Relaxed structures from a DFT study of these cases:
- W on In's site with added H near the interface of amorphous HfO2 on amorphous In3GaZn2O8
- W on In's site near the interface of amorphous HfO2 on amorphous In3GaZn2O8

They can include metastable forms and reference structures, such as a clean host or a free molecule. Learned potentials proposed many of the starting structures, and made any amorphous part.

A periodic cell (Ga10Hf40In29O160WZn20, charge +1), relaxed in r2SCAN:
260
Lattice="11 0 0 0 11 0 0 0 26.6804" pbc="T T T"
In 1.738 9.236 0.233
O 4.369 5.736 0.338
O 5.11 10.991 0.479
Ga 0.846 4.081 0.735
O 3.481 8.254 0.732
O 10.526 5.401 0.924
In 9.645 1.814 0.966
Zn 5.166 1.854 1.05
O 0.408 7.802 1.145
O 7.027 5.27 1.441
Zn 6.922 7.346 1.39
O 7.407 9.671 1.498
O 8.86 7.339 1.601
In 9.612 9.393 1.794
In 1.952 0.954 1.873
O 0.629 2.595 1.915
O 1.964 5.066 1.948
In 4.924 9.494 1.932
O 0.71 10.245 1.854
In 3.678 6.512 2.116
In 8.912 5.245 2.343
Zn 7.249 0.397 2.358
O 3.631 2.148 2.364
Ga 0.746 6.449 2.402
O 9.252 0.395 2.519
Zn 5.948 4.087 2.471
O 6.45 2.243 2.553
O 9.172 3.177 2.758
O 5.425 7.599 2.757
O 3.174 10.423 2.852
Zn 3.046 3.787 3.191
O 2.124 7.337 3.312
O 4.618 5.008 3.461
In 1.55 9.276 3.59
O 5.801 10.673 3.589
O 10.537 5.899 3.675
Zn 4.265 0.859 3.794
O 10.291 9.062 3.874
Zn 7.809 2.41 3.993
In 0.025 3.314 3.978
O 7.922 5.598 4.234
O 0.671 1.234 4.314
In 9.973 0.052 4.581
In 5.831 6.562 4.621
O 1.898 3.913 4.7
In 9.312 7.35 4.687
O 7.356 8.062 4.943
O 8.045 0.651 4.989
In 6.683 9.909 5.345
O 3.542 1.312 5.481
O 9.774 3.56 5.614
O 3.877 6.913 5.599
O 1.925 9.52 5.617
O 7.067 3.054 5.707
Ga 8.101 4.613 5.833
In 2.662 5.231 6.086
In 1.592 0.962 6.202
O 6.336 5.478 6.323
Ga 3.34 8.494 6.337
O 4.805 9.656 6.401
O 10.046 7.867 6.579
O 10.713 10.882 6.61
Ga 4.335 0.398 6.867
Zn 5.51 3.59 6.906
In 7.688 1.414 6.987
Zn 0.547 9.042 7.056
O 0.99 5.375 7.287
O 7.484 10.341 7.253
O 5.612 1.562 7.43
O 8.844 5.24 7.442
O 3.837 4.313 7.495
In 10.597 3.847 7.614
O 2.841 0.236 7.918
O 0.915 2.14 7.902
Ga 9.223 6.961 7.908
O 2.411 8.132 7.907
O 9.164 2.246 8.135
Zn 6.396 6.076 8.095
In 10.45 0.537 8.616
Zn 1.45 6.568 8.695
O 7.627 7.523 8.731
O 6.336 4.129 8.814
O 0.545 9.674 9.044
In 7.095 9.62 9.115
Zn 2.216 1.965 9.334
O 10.503 6.946 9.297
Zn 5.477 1.405 9.417
In 2.722 9.823 9.492
In 4.268 4.594 9.556
O 7.342 1.289 9.739
In 8.034 3.404 9.743
O 5.231 6.532 9.655
O 4.051 2.547 9.836
O 10.065 4.227 9.781
O 9.068 10.018 9.846
O 5.151 10.456 9.787
O 2.567 5.93 10.178
Ga 10.373 8.667 10.159
O 10.61 1.041 10.633
O 2.484 0.506 10.738
Ga 9.777 5.837 10.834
In 3.748 7.629 10.813
In 6.886 6.948 10.932
O 1.719 3.125 11.03
O 7.957 5.221 11.158
O 6.739 9.002 11.244
In 8.624 0.695 11.257
O 9.095 7.605 11.278
O 0.695 8.1 11.444
In 10.725 2.981 11.547
Ga 5.546 10.412 11.648
O 8.617 2.748 11.792
In 3.626 2.148 11.891
O 4.017 4.319 11.931
In 1.977 5.013 11.994
Zn 1.073 0.36 12.053
O 10.796 5.134 12.242
O 5.518 1.179 12.29
O 5.165 6.901 12.415
Zn 7.993 4.19 12.944
In 8.585 8.823 12.893
O 7.752 10.79 12.863
O 2.015 9.81 12.957
O 10.904 1.505 13.194
Ga 4.908 5.24 13.225
W 0.916 8.329 13.246
O 2.217 6.863 13.326
O 10.435 9.686 13.291
O 5.09 9.996 13.492
O 2.699 1.377 13.56
O 6.256 4.132 13.727
O 1.49 4.017 13.81
Zn 5.595 8.126 13.93
O 10.581 7.248 13.975
O 7.439 7.684 14.059
Zn 3.267 10.601 14.224
Hf 6.341 0.586 14.26
Zn 9.897 0.288 14.448
O 8.909 4.877 14.471
Hf 10.952 5.241 14.515
Hf 1.208 2.186 14.706
O 4.259 5.416 14.967
O 5.103 1.988 15.132
O 1.659 8.549 15.108
O 8.182 0.522 15.265
O 10.642 3.299 15.414
Zn 8.264 6.689 15.456
Hf 2.981 7.007 15.548
O 0.482 0.302 15.604
O 4.705 8.131 15.632
Hf 5.728 3.949 15.746
O 1.46 5.739 15.986
O 5.892 10.802 16.11
O 3.083 10.7 16.172
O 2.437 2.397 16.299
O 7.408 2.796 16.277
O 6.955 5.405 16.429
O 9.943 5.97 16.384
Hf 9.066 4 16.541
Hf 1.251 9.857 16.718
Hf 4.269 1.225 16.877
O 7.596 7.955 17.007
Hf 7.794 0.924 17.238
Hf 5.771 8.97 17.164
O 4.637 3.465 17.352
O 2.529 7.744 17.447
O 10.788 8.329 17.421
O 9.482 10.694 17.637
Hf 0.56 6.413 17.739
O 0.057 4.142 17.755
Hf 1.944 3.357 17.973
O 9.241 2.125 18.114
O 5.935 1.317 18.266
O 8.518 4.663 18.343
Hf 8.996 8.815 18.326
Hf 6.994 6.089 18.376
O 5.277 7.437 18.397
O 4.458 9.962 18.47
O 7.202 10.067 18.465
O 1.3 10.69 18.547
O 3.34 1.922 18.697
O 2.147 5.186 18.809
Hf 10.453 0.566 19.247
O 0.871 2.126 19.17
Hf 5.217 3.041 19.432
O 5.901 4.89 19.392
Hf 3.543 8.179 19.367
Hf 9.989 3.69 19.493
O 8.295 7.229 19.499
O 10.622 5.912 19.574
O 1.433 7.74 19.802
O 9.978 9.518 19.99
Hf 5.893 10.742 20.013
Hf 2.479 0.704 20.121
O 6.819 2.481 20.472
O 4.511 1.069 20.724
O 9.761 1.932 20.678
Hf 1.486 5.802 20.694
O 3.6 6.638 20.678
O 2.699 9.729 20.745
O 8.704 4.536 20.82
O 5.077 9.089 20.883
O 0.6 0.204 21.032
O 4.267 3.705 21.144
O 0.44 3.992 21.068
Hf 9.257 6.393 21.183
Hf 0.671 9.097 21.223
O 7.328 10.698 21.358
O 2.267 1.944 21.744
O 0.068 6.996 21.944
Hf 7.441 3.493 22.001
Hf 0.267 2.144 22.087
O 7.977 7.662 22.101
Hf 4.393 5.514 22.206
O 6.403 5.227 22.398
Hf 4.133 2.171 22.649
O 2.254 5.651 22.563
Hf 3.901 9.137 22.573
Hf 8.172 9.573 22.672
O 1.951 8.578 22.833
O 10.186 9.418 22.806
O 4.187 0.035 23.101
O 8.855 5.444 23.14
O 6.175 2.365 23.255
O 8.899 2.639 23.255
O 4.806 7.382 23.275
O 4.037 4.076 23.627
O 0.585 0.679 23.725
O 0.437 3.256 23.815
Hf 7.244 6.628 23.824
Hf 1.341 6.884 23.852
O 7.253 8.693 24.285
O 8.614 10.959 24.255
O 3.214 1.847 24.548
Hf 9.735 4.217 24.533
Hf 7.523 1.731 24.686
Hf 10.489 10.264 24.701
O 6.139 0.213 24.903
O 10.926 5.914 24.933
O 3.739 9.203 24.86
O 5.752 5.802 25.005
O 2.799 6.316 25.078
Hf 4.135 0.126 25.232
O 0.566 8.509 25.244
Hf 1.176 1.907 25.254
O 8.059 3.538 25.481
O 8.369 6.331 25.543
Hf 3.883 4.315 25.601
Hf 4.484 7.386 25.596
Hf 7.261 9.924 26.098
O 10.853 0.583 26.205
O 10.607 3.134 26.207
O 9.278 9.177 26.238
O 5.331 3.138 26.326
O 2.19 3.499 26.286
Zn 6.777 4.708 26.303
Hf 10.02 7.124 26.371
O 2.399 0.301 26.474
O 7.932 0.985 26.645
O 6.037 8.298 26.584

A periodic cell (Ga10Hf40In29O160WZn20, charge +1), relaxed in r2SCAN:
260
Lattice="11 0 0 0 11 0 0 0 26.6804" pbc="T T T"
In 1.733 9.226 0.229
O 4.369 5.724 0.33
O 5.096 10.99 0.467
Ga 0.84 4.073 0.734
O 3.481 8.245 0.719
O 10.522 5.397 0.92
In 9.636 1.811 0.96
Zn 5.158 1.853 1.044
O 0.404 7.795 1.133
O 7.021 5.27 1.438
Zn 6.913 7.346 1.392
O 7.399 9.666 1.486
O 8.853 7.338 1.569
In 9.604 9.391 1.788
O 0.702 10.242 1.845
In 1.949 0.952 1.851
O 0.623 2.587 1.911
O 1.961 5.063 1.942
In 4.916 9.493 1.922
In 3.678 6.505 2.111
Zn 7.243 0.397 2.341
In 8.908 5.26 2.344
O 3.624 2.151 2.354
Ga 0.746 6.449 2.397
O 9.244 0.395 2.514
O 6.454 2.25 2.527
Zn 5.945 4.091 2.479
O 9.172 3.189 2.753
O 5.419 7.602 2.757
O 3.164 10.422 2.834
Zn 3.04 3.785 3.196
O 2.125 7.343 3.299
O 4.614 5.01 3.466
In 1.54 9.279 3.587
O 5.791 10.682 3.571
O 10.531 5.92 3.671
Zn 4.247 0.855 3.785
O 10.279 9.065 3.866
Zn 7.809 2.416 3.972
In 0.011 3.324 3.979
O 7.92 5.624 4.23
O 0.638 1.252 4.333
In 9.964 0.045 4.592
In 5.829 6.577 4.632
O 1.882 3.927 4.694
In 9.316 7.362 4.715
O 7.355 8.081 4.94
O 8.04 0.668 4.979
In 6.665 9.925 5.331
O 3.523 1.326 5.463
O 9.774 3.612 5.622
O 3.868 6.921 5.603
O 1.917 9.537 5.604
O 7.069 3.083 5.669
Ga 8.11 4.645 5.835
In 2.641 5.243 6.087
In 1.574 1.005 6.213
O 6.349 5.498 6.334
Ga 3.324 8.509 6.32
O 4.785 9.674 6.387
O 10.073 7.914 6.587
O 10.717 10.885 6.631
Zn 5.509 3.608 6.823
Ga 4.312 0.417 6.855
In 7.657 1.445 6.969
Zn 0.574 9.071 7.108
O 7.449 10.373 7.231
O 0.98 5.41 7.297
O 5.588 1.585 7.411
O 3.835 4.265 7.435
O 8.851 5.322 7.444
In 10.58 3.886 7.629
O 2.813 0.27 7.902
O 0.889 2.178 7.907
Ga 9.273 7.038 7.946
O 2.377 8.166 7.892
O 9.122 2.292 8.11
Zn 6.527 6.051 8.126
In 10.393 0.566 8.602
Zn 1.454 6.586 8.723
O 6.369 4.082 8.774
O 7.666 7.566 8.753
In 7.062 9.651 9.089
O 0.562 9.717 9.154
Zn 5.454 1.437 9.4
Zn 2.149 2.005 9.371
O 10.55 7.058 9.354
In 4.334 4.549 9.476
In 2.752 9.865 9.48
O 5.343 6.47 9.681
O 5.05 10.493 9.732
O 7.306 1.294 9.757
In 8.048 3.394 9.763
O 10.062 4.264 9.788
O 9.031 10.094 9.767
O 4.01 2.542 9.875
O 2.686 5.802 10.053
Ga 10.34 8.823 10.291
O 10.504 1.183 10.566
In 3.791 7.582 10.653
O 2.406 0.517 10.76
Ga 9.794 5.896 10.793
In 6.933 7.026 11.013
O 1.665 3.118 11.108
O 7.985 5.27 11.17
O 6.7 9.084 11.172
In 8.57 0.676 11.281
O 9.121 7.66 11.307
O 1.304 7.514 11.454
In 10.671 3.034 11.647
Ga 5.41 10.356 11.596
O 8.568 2.754 11.811
Zn 0.855 0.303 11.871
In 3.573 2.099 11.924
In 1.968 5.037 11.928
O 3.953 4.256 12.045
O 10.817 5.249 12.21
O 10.814 9.537 12.164
O 5.521 1.097 12.286
O 5.146 6.892 12.427
O 2.396 9.588 12.765
Zn 8.039 4.248 12.939
In 8.904 8.822 13.046
O 7.997 10.73 13.006
O 10.844 1.424 13.149
W 1.189 8.293 13.056
Ga 4.92 5.221 13.23
O 5.125 9.919 13.477
O 2.682 1.276 13.592
O 2.067 6.548 13.574
O 6.334 4.201 13.753
O 1.167 3.938 13.91
O 10.579 7.617 13.905
Zn 5.7 8.086 13.932
O 7.56 7.631 13.986
Zn 3.292 10.523 14.24
Hf 6.319 0.494 14.254
O 9.203 4.674 14.415
Hf 0.048 5.582 14.437
Zn 9.758 0.762 14.718
Hf 1.161 2.094 14.682
O 4.266 5.337 14.98
O 1.842 8.491 14.981
O 5.166 1.972 15.107
O 8.037 0.472 15.39
O 0.441 10.957 15.367
Zn 8.241 6.723 15.524
O 10.375 2.477 15.648
Hf 3.045 6.923 15.574
O 4.775 8.046 15.625
Hf 5.766 3.932 15.752
O 1.482 5.702 16.042
O 5.747 10.737 16.08
O 3.051 10.682 16.167
O 2.407 2.358 16.253
O 7.447 2.837 16.345
O 9.992 6.006 16.262
Hf 9.204 3.919 16.436
O 6.921 5.47 16.369
Hf 1.265 9.756 16.668
Hf 4.248 1.21 16.829
O 7.604 7.977 16.998
Hf 5.755 8.95 17.172
Hf 7.763 0.965 17.332
O 4.604 3.443 17.319
O 2.503 7.75 17.433
O 10.772 8.304 17.404
O 0.048 4.106 17.642
O 9.46 10.705 17.643
Hf 0.577 6.418 17.756
Hf 1.942 3.337 17.925
O 8.572 4.669 18.223
O 5.887 1.294 18.25
O 9.179 2.088 18.268
Hf 7.031 6.045 18.345
Hf 8.99 8.831 18.324
O 5.268 7.402 18.392
O 4.439 9.924 18.485
O 7.177 10.063 18.474
O 1.265 10.698 18.476
O 3.315 1.897 18.661
O 2.128 5.152 18.8
O 0.846 2.146 19.146
Hf 10.444 0.564 19.245
O 5.93 4.835 19.332
Hf 5.19 3.015 19.414
Hf 3.546 8.148 19.367
Hf 9.986 3.681 19.463
O 10.621 5.868 19.545
O 8.305 7.214 19.475
O 1.419 7.705 19.775
O 9.971 9.503 19.989
Hf 5.866 10.713 20.022
Hf 2.464 0.676 20.084
O 6.788 2.433 20.457
O 4.483 1.047 20.702
O 9.771 1.936 20.718
O 8.654 4.525 20.742
Hf 1.482 5.772 20.695
O 3.589 6.601 20.671
O 2.682 9.702 20.721
O 5.062 9.056 20.887
O 0.603 0.184 21.009
O 4.262 3.696 21.128
O 0.422 3.993 21.07
Hf 9.25 6.365 21.162
Hf 0.662 9.075 21.208
O 7.307 10.67 21.36
O 2.265 1.932 21.707
O 0.061 6.977 21.918
Hf 7.442 3.459 21.971
Hf 0.276 2.138 22.084
O 7.98 7.638 22.085
Hf 4.388 5.495 22.211
O 6.399 5.198 22.381
Hf 4.12 2.153 22.632
O 2.245 5.631 22.564
Hf 3.886 9.121 22.574
Hf 8.17 9.551 22.666
O 1.94 8.56 22.821
O 10.185 9.403 22.796
O 4.177 0.022 23.086
O 8.854 5.407 23.095
O 6.163 2.349 23.233
O 8.872 2.628 23.261
O 4.795 7.364 23.265
O 4.027 4.056 23.619
O 0.582 0.669 23.714
O 0.418 3.248 23.813
Hf 7.246 6.599 23.804
Hf 1.337 6.868 23.848
O 8.604 10.941 24.245
O 7.253 8.662 24.273
O 3.2 1.832 24.53
Hf 9.713 4.213 24.535
Hf 7.508 1.722 24.676
Hf 10.484 10.254 24.691
O 3.737 9.191 24.847
O 6.131 0.193 24.888
O 10.923 5.901 24.923
O 5.752 5.789 24.993
O 2.796 6.306 25.073
Hf 4.127 0.117 25.221
Hf 1.162 1.901 25.245
O 0.563 8.499 25.235
O 8.045 3.521 25.487
O 8.386 6.285 25.506
Hf 3.873 4.303 25.594
Hf 4.485 7.375 25.587
Hf 7.261 9.913 26.084
O 10.842 0.577 26.193
O 10.598 3.129 26.204
O 9.273 9.165 26.224
O 5.322 3.12 26.303
O 2.183 3.486 26.282
Zn 6.763 4.694 26.305
Hf 10.017 7.116 26.362
O 2.389 0.289 26.46
O 7.925 0.97 26.633
O 6.035 8.288 26.572

A periodic cell (Ga10Hf40In29O160WZn20, charge +1), relaxed in r2SCAN:
260
Lattice="11 0 0 0 11 0 0 0 26.6804" pbc="T T T"
In 1.741 9.233 0.234
O 4.372 5.733 0.336
O 5.105 10.994 0.477
Ga 0.846 4.078 0.743
O 3.486 8.252 0.728
O 10.528 5.401 0.925
In 9.642 1.816 0.966
Zn 5.158 1.857 1.054
O 0.412 7.799 1.14
O 7.025 5.276 1.442
Zn 6.919 7.353 1.403
O 7.407 9.669 1.495
O 8.86 7.34 1.588
In 9.611 9.397 1.79
O 0.707 10.246 1.849
In 1.953 0.956 1.863
O 0.629 2.593 1.923
In 4.919 9.496 1.93
O 1.966 5.066 1.953
In 3.681 6.511 2.117
Zn 7.246 0.4 2.346
In 8.911 5.251 2.344
O 3.628 2.152 2.369
Ga 0.748 6.45 2.405
O 9.25 0.398 2.518
O 6.458 2.251 2.535
Zn 5.949 4.092 2.476
O 9.176 3.185 2.76
O 5.422 7.603 2.765
O 3.167 10.425 2.845
Zn 3.044 3.788 3.204
O 2.126 7.345 3.307
O 4.62 5.009 3.467
In 1.543 9.281 3.59
O 5.791 10.682 3.579
O 10.531 5.909 3.674
Zn 4.247 0.855 3.801
O 10.283 9.065 3.868
Zn 7.808 2.415 3.981
In 0.019 3.317 3.989
O 7.914 5.603 4.237
O 0.65 1.243 4.338
In 9.964 0.047 4.591
In 5.826 6.559 4.639
O 1.891 3.924 4.708
In 9.306 7.356 4.689
O 7.349 8.065 4.943
O 8.035 0.657 4.976
In 6.662 9.909 5.334
O 3.523 1.316 5.484
O 9.768 3.579 5.627
O 3.87 6.903 5.604
O 1.919 9.525 5.613
O 7.054 3.067 5.686
Ga 8.098 4.622 5.84
In 2.656 5.225 6.112
In 1.573 0.973 6.224
Ga 3.325 8.488 6.328
O 6.34 5.487 6.355
O 4.783 9.661 6.394
O 10.049 7.883 6.573
O 10.705 10.871 6.626
Ga 4.314 0.402 6.872
Zn 5.506 3.595 6.883
In 7.661 1.422 6.964
Zn 0.56 9.039 7.078
O 7.463 10.35 7.23
O 0.992 5.366 7.319
O 5.594 1.567 7.431
O 3.842 4.293 7.505
O 8.831 5.268 7.451
In 10.579 3.855 7.632
O 2.818 0.252 7.923
O 0.885 2.143 7.925
Ga 9.213 6.999 7.905
O 2.377 8.118 7.888
O 9.117 2.262 8.128
Zn 6.468 6.045 8.148
In 10.4 0.532 8.618
Zn 1.47 6.544 8.738
O 6.348 4.056 8.82
O 7.645 7.556 8.766
O 0.58 9.697 9.092
In 7.098 9.692 9.115
O 10.504 6.968 9.281
Zn 5.463 1.417 9.42
Zn 2.158 1.949 9.38
In 2.756 9.825 9.488
In 4.305 4.54 9.565
O 7.318 1.172 9.742
In 8.044 3.37 9.75
O 5.331 6.445 9.722
O 10.057 4.237 9.788
O 9.104 10.037 9.792
O 5.032 10.478 9.766
O 4.007 2.509 9.886
O 2.635 5.844 10.172
Ga 10.414 8.69 10.17
O 10.525 1.149 10.595
In 3.813 7.589 10.709
O 2.396 0.46 10.788
Ga 9.811 5.896 10.794
In 6.962 7.051 11.016
O 1.681 3.068 11.124
O 8.016 5.307 11.177
O 6.721 9.094 11.173
In 8.596 0.649 11.295
O 9.208 7.718 11.332
O 0.963 7.872 11.312
In 10.654 3.049 11.604
Ga 5.433 10.36 11.621
O 8.53 2.749 11.772
In 3.584 2.056 11.936
Zn 0.889 0.401 11.972
O 4.005 4.231 12.032
In 1.993 4.954 12.015
O 10.836 5.234 12.194
O 5.528 1.112 12.291
O 5.173 6.909 12.435
O 2.646 9.392 12.761
O 10.907 9.786 12.771
Zn 8.054 4.252 12.932
W 1.173 8.398 13.036
O 7.997 10.729 13.013
In 8.957 8.832 13.107
O 10.821 1.562 13.176
Ga 4.94 5.236 13.226
O 2.03 6.625 13.456
O 5.205 9.945 13.514
O 2.616 1.183 13.559
O 6.351 4.222 13.756
O 1.261 3.985 13.914
O 10.591 7.551 13.923
Zn 5.731 8.096 13.948
O 7.581 7.625 13.977
Hf 6.356 0.528 14.266
Zn 3.328 10.474 14.268
O 9.2 4.69 14.413
Hf 0.041 5.606 14.43
Zn 9.793 0.82 14.724
Hf 1.189 2.139 14.707
O 4.261 5.391 14.961
O 1.81 8.582 15.008
O 5.159 1.999 15.098
O 8.082 0.5 15.392
O 0.48 0.092 15.45
Zn 8.256 6.739 15.53
Hf 3.03 7.001 15.543
O 4.774 8.1 15.627
O 10.423 2.559 15.66
Hf 5.773 3.962 15.752
O 1.483 5.773 16.009
O 5.802 10.788 16.11
O 3.086 10.713 16.191
O 2.452 2.413 16.257
O 7.45 2.856 16.337
O 9.989 6.014 16.277
Hf 9.208 3.95 16.446
O 6.924 5.494 16.38
Hf 1.272 9.815 16.681
Hf 4.277 1.244 16.84
O 7.619 8.006 16.996
Hf 5.772 8.979 17.182
Hf 7.776 0.98 17.335
O 4.644 3.467 17.335
O 2.535 7.759 17.434
O 10.791 8.33 17.411
O 0.069 4.145 17.656
O 9.477 10.724 17.654
Hf 0.595 6.442 17.752
Hf 1.955 3.358 17.942
O 8.576 4.687 18.237
O 5.907 1.318 18.272
O 9.194 2.112 18.264
Hf 9.007 8.848 18.33
Hf 7.037 6.067 18.357
O 5.292 7.428 18.4
O 4.459 9.943 18.5
O 7.195 10.083 18.487
O 1.286 10.72 18.509
O 3.331 1.922 18.673
O 2.147 5.176 18.801
O 0.855 2.167 19.153
Hf 10.457 0.585 19.259
Hf 5.21 3.039 19.428
O 5.943 4.865 19.36
Hf 3.562 8.167 19.37
Hf 9.999 3.704 19.466
O 10.634 5.895 19.55
O 8.316 7.235 19.482
O 1.436 7.728 19.777
O 9.985 9.521 19.998
Hf 5.883 10.733 20.034
Hf 2.48 0.696 20.096
O 6.805 2.458 20.475
O 4.499 1.067 20.715
O 9.783 1.958 20.723
Hf 1.495 5.794 20.697
O 3.603 6.622 20.677
O 2.699 9.721 20.733
O 8.671 4.543 20.753
O 5.08 9.075 20.901
O 0.615 0.206 21.024
O 4.27 3.713 21.137
O 0.437 4.014 21.073
Hf 9.263 6.384 21.166
Hf 0.677 9.095 21.214
O 7.325 10.691 21.373
O 2.277 1.952 21.72
O 0.075 6.995 21.923
Hf 7.461 3.481 21.987
Hf 0.288 2.158 22.092
O 7.991 7.65 22.094
Hf 4.398 5.511 22.215
O 6.409 5.213 22.393
Hf 4.134 2.17 22.642
O 2.257 5.648 22.566
Hf 3.899 9.136 22.581
Hf 8.181 9.563 22.674
O 1.951 8.576 22.828
O 10.196 9.417 22.803
O 4.186 0.038 23.097
O 8.863 5.416 23.105
O 6.177 2.366 23.246
O 8.889 2.639 23.272
O 4.805 7.378 23.276
O 4.037 4.072 23.626
O 0.591 0.683 23.723
O 0.432 3.264 23.824
Hf 7.255 6.611 23.813
Hf 1.346 6.882 23.852
O 7.264 8.674 24.283
O 8.615 10.951 24.255
O 3.212 1.848 24.543
Hf 9.723 4.224 24.546
Hf 7.52 1.73 24.684
Hf 10.495 10.265 24.698
O 6.14 0.203 24.896
O 10.932 5.915 24.929
O 3.746 9.203 24.857
O 5.761 5.801 25.002
O 2.803 6.317 25.078
Hf 4.136 0.128 25.229
O 0.571 8.51 25.242
Hf 1.172 1.911 25.255
O 8.055 3.528 25.498
O 8.395 6.292 25.516
Hf 3.879 4.311 25.602
Hf 4.492 7.384 25.593
Hf 7.266 9.92 26.093
O 10.852 0.585 26.203
O 10.607 3.135 26.213
O 9.281 9.171 26.233
O 5.326 3.131 26.32
O 2.191 3.495 26.293
Zn 6.768 4.701 26.309
Hf 10.026 7.123 26.37
O 2.398 0.3 26.47
O 7.932 0.976 26.643
O 6.042 8.295 26.581
